Relaxed point defects in Tc2WSi (Cm)

Each is one defect in a periodic cell, named by the atoms that it adds and removes. Nearby atoms may have rearranged, and its site needn't be the most stable one. Unless it was free, the lattice is the bulk crystal's, which may come from another functional.

One interstitial H atom (HSi9Tc18W9), relaxed in r2SCAN with the lattice free:
37
Lattice="-0.0132 0.073 -7.3431 -4.3336 -7.9307 -7.2792 -17.4039 -15.8031 -14.5727" pbc="T T T"
W -20.186 -21.28 -24.999
Tc -17.879 -19.662 -24.25
W -20.092 -20.969 -22.343
Si -17.328 -16.285 -21.925
Tc -18.794 -18.328 -21.592
Tc -14.838 -15.812 -21.403
Si -19.015 -21.211 -19.984
Tc -16.744 -17.045 -19.647
W -14.442 -15.666 -18.786
Si -12.898 -13.639 -18.287
Tc -18.041 -17.173 -16.796
Tc -9.436 -11.881 -16.661
Tc -15.81 -15.97 -16.625
Tc -13.753 -14.555 -16.109
Tc -11.504 -13.341 -16.126
W -11.642 -10.524 -15.039
Si -13.25 -12.526 -14.615
Si -8.297 -10.95 -14.601
Tc -10.088 -12.68 -14.003
Tc -12.366 -14.448 -13.351
Tc -8.209 -9.117 -13.146
Tc -3.917 -6.475 -13.118
Si -10.298 -10.414 -12.868
Si -6.005 -7.898 -12.851
Tc -12.459 -11.813 -12.398
W -5.965 -5.396 -11.468
Si -8.764 -9.906 -10.944
Si -4.48 -7.365 -10.939
W -7.2 -7.863 -10.576
W -11.251 -10.571 -10.384
Tc -2.814 -2.803 -9.501
Tc -9.242 -9.209 -8.637
Tc -4.848 -6.493 -8.634
W -6.952 -8.236 -7.964
H -6.564 -6.407 -7.359
Tc -3.718 -3.933 -4.968
W -1.615 -2.465 -4.38
